Relaxed structures from a DFT study of Ti on Mg's site in MgZn7Se8 (F-43m)

They can include metastable forms and reference structures, such as a clean host or a free molecule. Learned potentials proposed many of the starting structures, and made any amorphous part.

A periodic cell (Mg3Se32TiZn28, charge +2), relaxed in r2SCAN:
64
Lattice="0 11.4043 0 -11.4043 0 0 0 0 11.4043" pbc="T T T"
Zn -2.896 2.893 0.07
Zn -8.508 8.507 0.072
Se -9.992 1.41 1.411
Se -4.294 1.428 1.425
Se -7.166 4.234 1.449
Se -1.427 4.294 1.425
Se -9.974 7.108 1.426
Se -7.107 9.975 1.428
Se -1.385 10.016 1.384
Se -4.221 7.178 1.454
Zn -2.893 0.073 2.893
Zn -5.715 2.867 2.865
Zn -0.072 2.894 2.896
Zn -8.534 5.685 2.864
Zn -2.87 5.706 2.869
Zn -11.329 8.509 2.894
Zn -5.692 8.53 2.868
Zn -8.508 11.33 2.897
Se -7.172 1.458 4.227
Se -9.943 4.228 4.228
Se -1.455 7.178 4.22
Se -4.223 9.946 4.221
Se -1.426 1.428 4.293
Se -4.279 4.277 4.277
Se -7.123 7.121 4.276
Se -9.971 9.974 4.294
Mg -5.695 0.001 5.695
Zn -8.537 2.862 5.695
Zn -2.867 2.867 5.713
Mg -11.401 5.708 5.695
Zn -5.702 5.698 5.702
Zn -8.532 8.533 5.714
Zn -2.869 8.531 5.69
Zn -11.401 11.402 5.705
Se -9.973 1.43 7.11
Se -7.12 4.277 7.119
Se -4.276 7.122 7.121
Se -1.428 9.975 7.106
Se -4.226 1.457 7.172
Se -1.45 4.233 7.166
Se -9.943 7.175 7.175
Se -7.169 9.951 7.169
Zn -8.511 0.063 8.509
Zn -11.34 2.893 8.509
Zn -5.696 2.862 8.536
Zn -8.534 5.702 8.534
Zn -2.866 5.685 8.533
Zn -5.714 8.533 8.532
Zn -0.073 8.507 8.508
Zn -2.896 11.33 8.509
Se -4.228 4.227 9.942
Se -7.175 7.175 9.942
Se -7.111 1.43 9.971
Se -1.411 1.41 9.991
Se -9.97 4.29 9.969
Se -1.427 7.108 9.972
Se -9.991 9.989 9.991
Se -4.295 9.975 9.97
Zn -8.508 2.894 11.338
Zn -2.894 8.51 11.328
Ti -11.392 0.011 11.386
Zn -11.4 5.694 11.399
Mg -5.695 5.708 11.399
Zn -5.706 11.402 11.4

A periodic cell (Mg3Se32TiZn28, atomic moments summing to 1.6 μB), relaxed in r2SCAN:
64
Lattice="0 11.4043 0 -11.4043 0 0 0 0 11.4043" pbc="T T T"
Zn -8.54 2.861 0.001
Se -4.274 1.428 1.422
Se -1.423 4.275 1.422
Se -9.973 7.127 1.423
Se -7.126 9.977 1.424
Se -9.929 1.475 1.472
Se -7.148 4.251 1.457
Se -4.241 7.158 1.461
Se -1.465 9.939 1.465
Zn -8.55 5.695 2.85
Zn -2.861 0 2.859
Zn -5.702 2.849 2.85
Zn -11.402 2.862 2.864
Zn -2.851 5.694 2.85
Zn -11.401 8.543 2.856
Zn -5.703 8.547 2.851
Zn -8.542 11.403 2.86
Se -7.153 1.463 4.247
Se -1.461 7.157 4.241
Se -4.245 9.941 4.244
Se -1.423 1.427 4.272
Se -9.939 4.25 4.251
Se -4.273 4.275 4.272
Se -7.125 7.126 4.271
Se -9.973 9.977 4.272
Mg -5.696 0.001 5.697
Zn -8.551 2.848 5.706
Zn -2.851 2.848 5.699
Mg -11.402 5.708 5.697
Zn -5.699 5.7 5.698
Zn -8.55 8.547 5.699
Zn -2.852 8.547 5.701
Zn 0 11.399 5.699
Se -9.976 1.426 7.125
Se -7.123 4.277 7.121
Se -1.458 4.25 7.147
Se -4.272 7.126 7.124
Se -7.15 9.943 7.148
Se -1.424 9.977 7.125
Se -4.246 1.462 7.153
Se -9.938 7.155 7.154
Zn -5.707 2.848 8.549
Zn -0.001 2.861 8.539
Zn -8.551 5.692 8.55
Zn -2.852 5.694 8.549
Zn -11.403 8.541 8.543
Zn -5.703 8.547 8.547
Zn -8.54 11.4 8.539
Zn -2.86 11.402 8.543
Se -1.471 1.474 9.93
Se -4.251 4.249 9.938
Se -7.155 7.153 9.937
Se -9.931 9.934 9.93
Se -7.126 1.427 9.975
Se -9.975 4.275 9.974
Se -1.425 7.127 9.972
Se -4.274 9.976 9.972
Ti -11.396 0.009 11.397
Zn -2.864 2.861 11.402
Mg -5.697 5.708 11.402
Zn 0 5.699 11.402
Zn -8.543 8.54 11.401
Zn -2.856 8.544 11.4
Zn -5.701 11.399 11.402

A periodic cell (Mg3Se32TiZn28, charge +1, atomic moments summing to 0.9 μB), relaxed in r2SCAN:
64
Lattice="0 11.4043 0 -11.4043 0 0 0 0 11.4043" pbc="T T T"
Zn -2.872 2.865 0.035
Zn -8.539 8.532 0.036
Se -4.288 1.429 1.423
Se -7.165 4.234 1.45
Se -1.429 4.286 1.423
Se -9.972 7.113 1.425
Se -7.115 9.972 1.425
Se -9.966 1.444 1.483
Se -4.224 7.176 1.454
Se -1.416 9.983 1.459
Zn -2.876 0.04 2.874
Zn -5.71 2.858 2.859
Zn -0.043 2.883 2.887
Zn -8.541 5.688 2.859
Zn -2.862 5.704 2.86
Zn -11.364 8.524 2.874
Zn -5.694 8.538 2.861
Zn -8.522 11.363 2.883
Se -7.163 1.46 4.238
Se -9.94 4.238 4.24
Se -1.458 7.168 4.23
Se -4.232 9.945 4.23
Se -1.427 1.428 4.287
Se -4.277 4.277 4.274
Se -7.123 7.124 4.274
Se -9.971 9.973 4.285
Mg -5.695 -0.001 5.694
Zn -8.543 2.856 5.7
Zn -2.861 2.858 5.707
Mg -11.402 5.707 5.694
Zn -5.701 5.698 5.7
Zn -8.541 8.539 5.708
Zn -2.863 8.537 5.692
Zn 0.001 11.399 5.702
Se -9.973 1.428 7.113
Se -7.121 4.278 7.121
Se -4.276 7.124 7.122
Se -1.43 9.973 7.114
Se -4.237 1.459 7.162
Se -1.454 4.241 7.154
Se -9.942 7.164 7.163
Se -7.16 9.947 7.158
Zn -8.521 0.036 8.52
Zn -11.366 2.883 8.517
Zn -5.7 2.854 8.542
Zn -8.544 5.699 8.541
Zn -2.86 5.687 8.539
Zn -5.711 8.54 8.54
Zn -0.042 8.518 8.524
Zn -2.882 11.364 8.524
Se -1.435 1.446 9.925
Se -4.232 4.229 9.943
Se -7.174 7.172 9.943
Se -9.963 9.962 9.924
Se -7.117 1.43 9.975
Se -9.97 4.283 9.973
Se -1.431 7.114 9.974
Se -4.285 9.971 9.973
Ti -11.384 0.019 11.387
Zn -8.536 2.865 11.373
Mg -5.695 5.707 11.4
Zn 0.001 5.695 11.401
Zn -2.86 8.54 11.371
Zn -5.704 11.4 11.401

A periodic cell (Mg7Se64TiZn56, charge +2), relaxed in r2SCAN:
128
Lattice="-11.4043 0 11.4043 0 11.4043 11.4043 -11.4043 11.4043 0" pbc="T T T"
Mg -5.703 5.7 0.004
Zn -2.899 2.899 0.076
Zn -8.508 8.508 0.075
Zn -2.901 0.081 2.901
Zn -5.725 2.872 2.872
Zn -0.075 2.9 2.9
Zn -8.535 5.684 2.872
Zn -2.872 5.725 2.873
Zn -11.332 8.509 2.902
Zn -5.683 8.535 2.872
Zn -8.51 11.336 2.9
Se -4.278 4.276 4.279
Se -7.127 7.125 4.28
Se -9.979 9.98 4.299
Se -12.828 12.829 4.3
Mg -5.703 0.002 5.704
Zn -8.537 2.869 5.685
Zn -2.872 2.872 5.724
Mg -11.401 5.7 5.704
Zn -5.705 5.7 5.706
Mg -0.003 5.7 5.704
Zn -8.535 8.535 5.724
Zn -2.872 8.535 5.683
Zn -14.248 8.563 5.716
Zn -11.405 11.405 5.746
Mg -5.702 11.401 5.704
Zn -8.561 14.251 5.717
Se -7.13 4.274 7.131
Se -4.279 7.125 7.129
Se -12.833 9.976 7.14
Se -9.977 12.832 7.14
Se -9.953 7.16 7.162
Se -7.163 9.951 7.163
Se -15.65 12.857 7.162
Se -12.859 15.647 7.163
Zn -8.508 0.075 8.508
Zn -11.334 2.899 8.51
Zn -5.685 2.869 8.537
Zn -8.537 5.723 8.538
Zn -2.871 5.684 8.535
Zn -5.724 8.535 8.535
Zn -0.075 8.507 8.508
Zn -2.899 11.336 8.51
Zn -14.25 5.718 8.561
Zn -17.096 8.562 8.562
Zn -11.399 8.559 8.56
Zn -14.253 11.414 8.561
Zn -8.56 11.398 8.56
Zn -11.414 14.252 8.561
Zn -5.716 14.251 8.561
Zn -8.562 17.098 8.563
Se -9.947 9.945 9.948
Se -12.863 12.861 9.95
Se -9.982 4.295 9.983
Se -12.834 7.136 9.979
Se -7.161 7.16 9.954
Se -15.675 9.977 9.98
Se -4.298 9.981 9.98
Se -18.514 12.827 9.984
Se -7.138 12.832 9.978
Se -15.648 15.646 9.952
Se -9.978 15.672 9.979
Se -12.83 18.512 9.982
Zn -8.509 2.9 11.334
Zn -2.902 8.509 11.331
Zn -11.407 5.743 11.407
Mg -5.702 5.7 11.402
Zn -14.253 8.56 11.414
Zn -8.559 8.559 11.399
Zn -17.07 11.404 11.409
Mg -11.405 11.402 11.406
Zn -5.745 11.405 11.405
Zn -14.252 14.251 11.399
Zn -8.561 14.252 11.414
Zn -11.406 17.068 11.407
Ti -11.405 22.796 11.407
Se -12.831 4.296 12.832
Se -9.979 7.136 12.834
Se -18.515 9.979 12.834
Se -7.139 9.977 12.834
Se -21.417 12.801 12.797
Se -15.674 12.831 12.835
Se -4.299 12.829 12.829
Se -12.833 15.671 12.835
Se -9.981 18.512 12.831
Se -12.81 21.409 12.808
Se -15.65 7.16 12.858
Se -12.864 9.945 12.865
Se -9.948 12.862 12.864
Se -18.583 15.632 12.867
Se -7.163 15.647 12.859
Se -15.635 18.58 12.864
Zn -5.715 8.563 14.249
Zn -14.248 17.098 14.249
Zn -8.561 5.718 14.25
Zn -11.414 8.56 14.253
Zn -14.252 11.399 14.252
Zn -8.561 11.414 14.254
Zn -17.096 14.251 14.251
Zn -11.398 14.251 14.252
Se -15.648 9.951 15.649
Se -18.581 12.865 15.635
Se -21.348 15.631 15.633
Se -9.951 15.646 15.649
Se -12.863 18.58 15.636
Se -15.633 21.349 15.634
Se -12.857 7.16 15.651
Se -9.979 9.977 15.675
Se -12.834 12.831 15.675
Se -7.161 12.856 15.651
Se -15.68 15.681 15.68
Se -18.534 18.535 15.681
Zn -8.562 8.563 17.096
Zn -11.408 11.405 17.07
Zn -14.25 14.251 17.096
Zn -17.108 17.11 17.108
Se -12.832 9.979 18.516
Se -9.984 12.828 18.515
Se -18.535 15.681 18.536
Se -15.68 18.535 18.535
Se -15.633 12.865 18.582
Se -12.867 15.632 18.584
Se -21.35 18.58 18.581
Se -18.582 21.349 18.583
Se -15.631 15.631 21.348
Se -12.795 12.798 21.422
Se -18.58 18.58 21.352
Se -21.406 21.408 21.407

A periodic cell (Mg7Se64TiZn56, atomic moments summing to 1.6 μB), relaxed in r2SCAN:
128
Lattice="-11.4043 0 11.4043 0 11.4043 11.4043 -11.4043 11.4043 0" pbc="T T T"
Zn -2.856 2.857 0.003
Mg -5.702 5.701 0.001
Zn -8.55 8.552 0
Zn -8.555 5.705 2.849
Zn -2.852 0.002 2.852
Zn -5.703 2.853 2.85
Zn -0.003 2.858 2.856
Zn -2.852 5.705 2.852
Zn -11.406 8.555 2.851
Zn -5.703 8.556 2.851
Zn -8.55 11.406 2.856
Se -4.276 4.276 4.276
Se -7.129 7.128 4.276
Se -9.979 9.979 4.275
Se -12.83 12.83 4.276
Mg -5.701 0.001 5.702
Zn -8.555 2.851 5.703
Zn -2.85 2.853 5.702
Mg -11.402 5.702 5.701
Zn -5.703 5.704 5.703
Mg -0.001 5.701 5.703
Zn -14.255 8.556 5.701
Zn -8.554 8.557 5.702
Zn -2.851 8.556 5.703
Zn -11.405 11.406 5.701
Mg -5.701 11.402 5.703
Zn -8.554 14.257 5.702
Se -7.129 4.276 7.129
Se -4.276 7.128 7.129
Se -12.83 9.978 7.128
Se -9.978 12.83 7.127
Se -9.944 7.163 7.16
Se -7.163 9.944 7.163
Se -15.647 12.866 7.16
Se -12.866 15.647 7.163
Zn -8.55 0.002 8.55
Zn -11.404 2.858 8.55
Zn -5.703 2.851 8.555
Zn -14.255 5.705 8.552
Zn -8.555 5.704 8.555
Zn -2.849 5.705 8.554
Zn -17.107 8.556 8.552
Zn -11.405 8.554 8.553
Zn -5.702 8.557 8.554
Zn 0 8.552 8.55
Zn -14.256 11.406 8.553
Zn -8.553 11.406 8.552
Zn -2.855 11.406 8.55
Zn -11.405 14.258 8.553
Zn -5.702 14.257 8.553
Zn -8.554 17.109 8.553
Se -7.16 7.163 9.944
Se -9.942 9.945 9.942
Se -12.862 12.865 9.945
Se -15.644 15.648 9.942
Se -9.978 4.276 9.979
Se -12.831 7.127 9.979
Se -15.681 9.978 9.978
Se -4.274 9.979 9.979
Se -18.534 12.83 9.979
Se -7.127 12.83 9.978
Se -9.978 15.681 9.978
Se -12.829 18.535 9.98
Zn -8.549 2.858 11.404
Zn -11.405 5.703 11.405
Mg -5.7 5.702 11.402
Zn -14.255 8.556 11.405
Zn -8.554 8.554 11.404
Zn -2.852 8.555 11.406
Ti -22.806 11.404 11.404
Zn -17.108 11.406 11.404
Mg -11.404 11.403 11.404
Zn -5.702 11.406 11.405
Zn -14.256 14.256 11.404
Zn -8.553 14.258 11.404
Zn -11.405 17.109 11.404
Se -12.831 4.278 12.831
Se -9.978 7.127 12.831
Se -18.533 9.979 12.83
Se -7.128 9.978 12.83
Se -15.681 12.83 12.831
Se -4.275 12.83 12.831
Se -12.83 15.681 12.83
Se -9.98 18.535 12.83
Se -15.647 7.163 12.863
Se -12.865 9.944 12.865
Se -21.342 12.873 12.871
Se -9.944 12.865 12.863
Se -18.565 15.649 12.864
Se -7.164 15.647 12.866
Se -15.647 18.567 12.862
Se -12.866 21.349 12.865
Zn -8.552 5.705 14.254
Zn -11.405 8.556 14.255
Zn -5.701 8.556 14.255
Zn -14.255 11.406 14.255
Zn -8.554 11.406 14.256
Zn -17.107 14.258 14.254
Zn -11.405 14.257 14.256
Zn -14.255 17.109 14.255
Se -12.862 7.163 15.648
Se -15.645 9.945 15.645
Se -18.563 12.865 15.647
Se -7.16 12.866 15.647
Se -21.347 15.649 15.646
Se -9.942 15.648 15.645
Se -12.861 18.567 15.647
Se -15.645 21.352 15.646
Se -9.978 9.978 15.682
Se -12.83 12.83 15.682
Se -15.679 15.68 15.68
Se -18.532 18.533 15.679
Zn -8.552 8.556 17.106
Zn -11.405 11.406 17.108
Zn -14.255 14.258 17.106
Zn -17.106 17.109 17.106
Se -12.83 9.979 18.534
Se -9.979 12.83 18.534
Se -18.532 15.68 18.532
Se -15.679 18.534 18.532
Se -15.647 12.866 18.564
Se -12.864 15.648 18.566
Se -21.348 18.567 18.563
Se -18.566 21.351 18.566
Se -12.87 12.873 21.343
Se -15.645 15.649 21.347
Se -18.563 18.567 21.349
Se -21.342 21.345 21.343

A periodic cell (Mg7Se64TiZn56, charge +1, atomic moments summing to 0.9 μB), relaxed in r2SCAN:
128
Lattice="-11.4043 0 11.4043 0 11.4043 11.4043 -11.4043 11.4043 0" pbc="T T T"
Zn -2.869 2.872 0.033
Zn -8.538 8.54 0.033
Ti -11.399 11.397 0.003
Zn -2.876 0.04 2.88
Zn -5.711 2.864 2.858
Zn -0.036 2.88 2.88
Zn -8.543 5.697 2.857
Zn -2.863 5.715 2.859
Zn -11.369 8.531 2.88
Zn -5.696 8.546 2.858
Zn -8.529 11.373 2.88
Se -4.278 4.277 4.278
Se -7.128 7.127 4.278
Se -9.975 9.978 4.292
Se -12.833 12.835 4.293
Mg -5.7 0.003 5.702
Zn -8.542 2.864 5.689
Zn -2.866 2.867 5.72
Mg -11.4 5.702 5.702
Zn -5.704 5.704 5.705
Mg -0.004 5.701 5.704
Zn -8.542 8.544 5.718
Zn -2.864 8.544 5.689
Zn -14.252 8.559 5.711
Zn -11.405 11.407 5.723
Mg -5.702 11.402 5.704
Zn -8.557 14.255 5.713
Se -7.13 4.276 7.131
Se -4.277 7.128 7.13
Se -12.832 9.978 7.135
Se -9.978 12.832 7.135
Se -9.948 7.16 7.164
Se -7.159 9.948 7.166
Se -15.652 12.862 7.165
Se -12.863 15.65 7.167
Zn -8.526 0.038 8.524
Zn -11.37 2.879 8.526
Zn -5.697 2.862 8.55
Zn -8.545 5.713 8.55
Zn -2.862 5.697 8.549
Zn -5.711 8.547 8.549
Zn -0.036 8.528 8.523
Zn -2.875 11.374 8.527
Zn -14.25 5.712 8.554
Zn -17.101 8.562 8.557
Zn -11.401 8.557 8.556
Zn -14.254 11.411 8.558
Zn -8.556 11.403 8.557
Zn -11.41 14.255 8.558
Zn -5.708 14.253 8.556
Zn -8.56 17.104 8.558
Se -9.945 9.945 9.946
Se -12.862 12.862 9.948
Se -9.98 4.284 9.984
Se -12.832 7.132 9.979
Se -7.158 7.16 9.953
Se -15.678 9.978 9.98
Se -4.282 9.983 9.982
Se -18.527 12.828 9.985
Se -7.132 12.832 9.979
Se -15.648 15.648 9.951
Se -9.978 15.677 9.979
Se -12.828 18.527 9.983
Zn -8.533 2.875 11.372
Zn -11.407 5.723 11.407
Zn -2.865 8.543 11.37
Zn -14.254 8.558 11.409
Zn -8.556 8.558 11.401
Zn -17.089 11.405 11.407
Mg -11.404 11.403 11.405
Zn -5.722 11.407 11.406
Zn -14.253 14.254 11.402
Zn -8.557 14.255 11.409
Mg -17.104 17.107 11.409
Zn -11.404 17.09 11.406
Mg -5.702 17.105 11.402
Se -12.831 4.283 12.83
Se -9.978 7.133 12.832
Se -18.529 9.98 12.829
Se -7.132 9.978 12.832
Se -15.678 12.831 12.832
Se -4.282 12.83 12.827
Se -12.831 15.677 12.832
Se -9.98 18.527 12.828
Se -15.651 7.161 12.858
Se -12.864 9.946 12.864
Se -21.383 12.834 12.858
Se -9.947 12.863 12.863
Se -18.578 15.637 12.868
Se -7.161 15.649 12.859
Se -15.631 18.583 12.863
Se -12.831 21.382 12.867
Zn -8.559 5.712 14.254
Zn -11.41 8.558 14.254
Zn -5.707 8.562 14.252
Zn -14.254 11.403 14.253
Zn -8.556 11.411 14.254
Zn -17.102 14.253 14.255
Zn -11.401 14.255 14.253
Zn -14.25 17.105 14.252
Se -12.861 7.159 15.647
Se -15.65 9.948 15.645
Se -18.572 12.866 15.646
Se -7.158 12.861 15.646
Se -21.347 15.642 15.644
Se -9.946 15.65 15.644
Se -12.864 18.573 15.645
Se -15.639 21.349 15.642
Se -9.978 9.978 15.676
Se -12.832 12.831 15.676
Se -15.681 15.683 15.678
Se -18.53 18.533 15.678
Zn -8.556 8.559 17.097
Zn -11.406 11.406 17.089
Zn -14.253 14.257 17.098
Zn -17.107 17.11 17.107
Se -12.834 9.976 18.52
Se -9.977 12.833 18.518
Se -18.532 15.682 18.536
Se -15.681 18.534 18.535
Se -15.64 12.867 18.57
Se -12.865 15.642 18.57
Se -21.347 18.572 18.568
Se -18.571 21.348 18.569
Se -15.633 15.635 21.346
Se -18.578 18.58 21.35
Se -21.38 21.381 21.344
Se -12.824 12.83 21.357

A periodic cell (Mg3Se32TiZn28, charge +2), relaxed in HSE06:
64
Lattice="0 11.4043 0 -11.4043 0 0 0 0 11.4043" pbc="T T T"
Zn -2.892 2.888 0.069
Zn -8.513 8.509 0.069
Se -10.009 1.392 1.397
Se -4.287 1.422 1.42
Se -7.168 4.233 1.446
Se -1.421 4.287 1.42
Se -9.979 7.114 1.421
Se -7.114 9.979 1.421
Se -1.369 10.033 1.367
Se -4.224 7.177 1.452
Zn -2.887 0.068 2.886
Zn -5.708 2.858 2.856
Zn -0.07 2.889 2.892
Zn -8.543 5.693 2.856
Zn -2.859 5.704 2.858
Zn -11.333 8.514 2.886
Zn -5.697 8.541 2.858
Zn -8.512 11.331 2.891
Se -7.172 1.454 4.227
Se -9.947 4.229 4.227
Se -1.452 7.177 4.223
Se -4.224 9.948 4.223
Se -1.421 1.421 4.286
Se -4.273 4.275 4.272
Se -7.126 7.127 4.273
Se -9.979 9.979 4.286
Mg -5.695 0.001 5.694
Zn -8.546 2.855 5.699
Zn -2.857 2.858 5.707
Mg -11.4 5.707 5.694
Zn -5.702 5.699 5.701
Zn -8.542 8.544 5.707
Zn -2.86 8.541 5.696
Zn -11.403 11.402 5.703
Se -9.978 1.423 7.114
Se -7.126 4.275 7.125
Se -4.274 7.127 7.125
Se -1.422 9.979 7.113
Se -4.228 1.454 7.171
Se -1.447 4.233 7.167
Se -9.946 7.173 7.171
Se -7.168 9.954 7.167
Zn -8.515 0.061 8.514
Zn -11.34 2.886 8.514
Zn -5.699 2.855 8.545
Zn -8.545 5.701 8.544
Zn -2.857 5.693 8.542
Zn -5.707 8.544 8.542
Zn -0.07 8.508 8.511
Zn -2.892 11.331 8.511
Se -4.228 4.229 9.946
Se -7.172 7.173 9.946
Se -7.115 1.423 9.977
Se -1.396 1.39 10.009
Se -9.978 4.286 9.977
Se -1.422 7.114 9.978
Se -10.011 10.005 10.009
Se -4.286 9.979 9.979
Zn -8.514 2.887 11.338
Zn -2.886 8.514 11.332
Ti -11.388 0.014 11.388
Zn -11.403 5.698 11.402
Mg -5.695 5.706 11.399
Zn -5.704 11.402 11.402

A periodic cell (Mg3Se32TiZn28, charge +1, net moment 1 μB), relaxed in HSE06:
64
Lattice="0 11.4043 0 -11.4043 0 0 0 0 11.4043" pbc="T T T"
Zn -2.865 2.861 0.031
Zn -8.541 8.536 0.032
Se -4.278 1.422 1.42
Se -7.163 4.238 1.445
Se -1.423 4.278 1.42
Se -9.979 7.122 1.42
Se -4.229 7.173 1.449
Se -7.123 9.978 1.42
Se -1.408 9.992 1.438
Se -9.975 1.426 1.462
Zn -5.703 2.853 2.849
Zn -8.547 5.697 2.849
Zn -2.866 0.03 2.868
Zn -0.037 2.871 2.879
Zn -2.856 5.701 2.851
Zn -11.371 8.535 2.867
Zn -5.7 8.546 2.851
Zn -8.53 11.363 2.879
Se -7.16 1.456 4.235
Se -9.945 4.241 4.236
Se -1.455 7.166 4.23
Se -4.236 9.946 4.23
Se -1.428 1.426 4.286
Se -4.275 4.276 4.27
Se -7.124 7.126 4.27
Se -9.974 9.973 4.286
Mg -5.694 -0.001 5.694
Zn -8.546 2.854 5.699
Zn -2.857 2.857 5.706
Mg -11.401 5.708 5.694
Zn -5.702 5.699 5.7
Zn -8.544 8.543 5.706
Zn -2.859 8.543 5.695
Zn 0 11.4 5.702
Se -9.973 1.427 7.114
Se -7.125 4.276 7.127
Se -4.275 7.126 7.126
Se -1.427 9.974 7.114
Se -4.24 1.456 7.164
Se -1.451 4.246 7.158
Se -9.945 7.161 7.164
Se -7.155 9.949 7.158
Zn -8.529 0.028 8.524
Zn -11.372 2.872 8.524
Zn -2.854 5.697 8.549
Zn -5.703 8.547 8.549
Zn -0.036 8.527 8.528
Zn -2.873 11.365 8.528
Zn -5.704 2.851 8.552
Zn -8.549 5.698 8.551
Se -1.427 1.427 9.944
Se -4.233 4.233 9.947
Se -7.168 7.169 9.947
Se -9.975 9.975 9.945
Se -7.125 1.422 9.978
Se -9.978 4.277 9.978
Se -1.423 7.123 9.979
Se -4.277 9.978 9.979
Ti -11.387 0.016 11.389
Zn -8.54 2.861 11.376
Mg -5.695 5.707 11.399
Zn 0 5.698 11.402
Zn -2.857 8.544 11.373
Zn -5.703 11.4 11.403

A periodic cell (Mg3Se32TiZn28, net moment 2 μB), relaxed in HSE06:
64
Lattice="0 11.4043 0 -11.4043 0 0 0 0 11.4043" pbc="T T T"
Zn -8.54 2.861 0.001
Se -4.274 1.428 1.422
Se -1.423 4.275 1.422
Se -9.973 7.127 1.423
Se -7.126 9.977 1.424
Se -9.929 1.475 1.472
Se -7.148 4.251 1.457
Se -4.241 7.158 1.461
Se -1.465 9.939 1.465
Zn -8.55 5.695 2.85
Zn -2.861 0 2.859
Zn -5.702 2.849 2.85
Zn -11.402 2.862 2.864
Zn -2.851 5.694 2.85
Zn -11.401 8.543 2.856
Zn -5.703 8.547 2.851
Zn -8.542 11.403 2.86
Se -7.153 1.463 4.247
Se -1.461 7.157 4.241
Se -4.245 9.941 4.244
Se -1.423 1.427 4.272
Se -9.939 4.25 4.251
Se -4.273 4.275 4.272
Se -7.125 7.126 4.271
Se -9.973 9.977 4.272
Mg -5.696 0.001 5.697
Zn -8.551 2.848 5.706
Zn -2.851 2.848 5.699
Mg -11.402 5.708 5.697
Zn -5.699 5.7 5.698
Zn -8.55 8.547 5.699
Zn -2.852 8.547 5.701
Zn 0 11.399 5.699
Se -9.976 1.426 7.125
Se -7.123 4.277 7.121
Se -1.458 4.25 7.147
Se -4.272 7.126 7.124
Se -7.15 9.943 7.148
Se -1.424 9.977 7.125
Se -4.246 1.462 7.153
Se -9.938 7.155 7.154
Zn -5.707 2.848 8.549
Zn -0.001 2.861 8.539
Zn -8.551 5.692 8.55
Zn -2.852 5.694 8.549
Zn -11.403 8.541 8.543
Zn -5.703 8.547 8.547
Zn -8.54 11.4 8.539
Zn -2.86 11.402 8.543
Se -1.471 1.474 9.93
Se -4.251 4.249 9.938
Se -7.155 7.153 9.937
Se -9.931 9.934 9.93
Se -7.126 1.427 9.975
Se -9.975 4.275 9.974
Se -1.425 7.127 9.972
Se -4.274 9.976 9.972
Ti -11.396 0.009 11.397
Zn -2.864 2.861 11.402
Mg -5.697 5.708 11.402
Zn 0 5.699 11.402
Zn -8.543 8.54 11.401
Zn -2.856 8.544 11.4
Zn -5.701 11.399 11.402

A periodic cell (Mg3Se32TiZn28, charge +2), relaxed in DD-RSH-CAM:
64
Lattice="0 11.4043 0 -11.4043 0 0 0 0 11.4043" pbc="T T T"
Zn -2.894 2.89 0.069
Zn -8.511 8.508 0.069
Se -10.012 1.389 1.392
Se -4.289 1.422 1.422
Se -7.159 4.242 1.44
Se -1.422 4.288 1.421
Se -9.979 7.112 1.422
Se -4.231 7.169 1.446
Se -7.113 9.978 1.422
Se -1.368 10.034 1.367
Zn -2.888 0.068 2.887
Zn -5.708 2.861 2.857
Zn -0.07 2.891 2.893
Zn -8.54 5.692 2.857
Zn -2.862 5.704 2.86
Zn -11.334 8.513 2.887
Zn -5.697 8.539 2.861
Zn -8.511 11.331 2.893
Se -7.165 1.449 4.234
Se -9.952 4.236 4.235
Se -1.447 7.169 4.23
Se -4.232 9.954 4.23
Se -1.422 1.422 4.288
Se -4.275 4.275 4.274
Se -7.126 7.125 4.274
Se -9.979 9.978 4.288
Mg -5.694 0.001 5.694
Zn -8.544 2.857 5.699
Zn -2.858 2.861 5.707
Mg -11.399 5.708 5.694
Zn -5.702 5.699 5.701
Zn -8.539 8.542 5.708
Zn -2.862 8.539 5.695
Zn -11.403 11.402 5.703
Se -9.978 1.423 7.114
Se -7.125 4.275 7.124
Se -4.275 7.126 7.124
Se -1.423 9.978 7.112
Se -4.235 1.449 7.164
Se -1.441 4.241 7.159
Se -9.952 7.166 7.165
Se -7.16 9.96 7.159
Zn -8.512 0.061 8.511
Zn -11.34 2.89 8.511
Zn -5.699 2.857 8.543
Zn -8.543 5.701 8.542
Zn -2.858 5.692 8.539
Zn -5.708 8.542 8.539
Zn -0.07 8.508 8.51
Zn -2.893 11.331 8.511
Se -7.115 1.423 9.977
Se -1.392 1.388 10.012
Se -4.235 4.236 9.951
Se -9.977 4.286 9.976
Se -1.423 7.112 9.978
Se -7.165 7.166 9.951
Se -10.013 10.009 10.012
Se -4.289 9.978 9.978
Zn -8.511 2.89 11.339
Zn -2.888 8.514 11.333
Ti -11.39 0.013 11.388
Zn -11.402 5.697 11.401
Mg -5.694 5.708 11.398
Zn -5.704 11.402 11.402
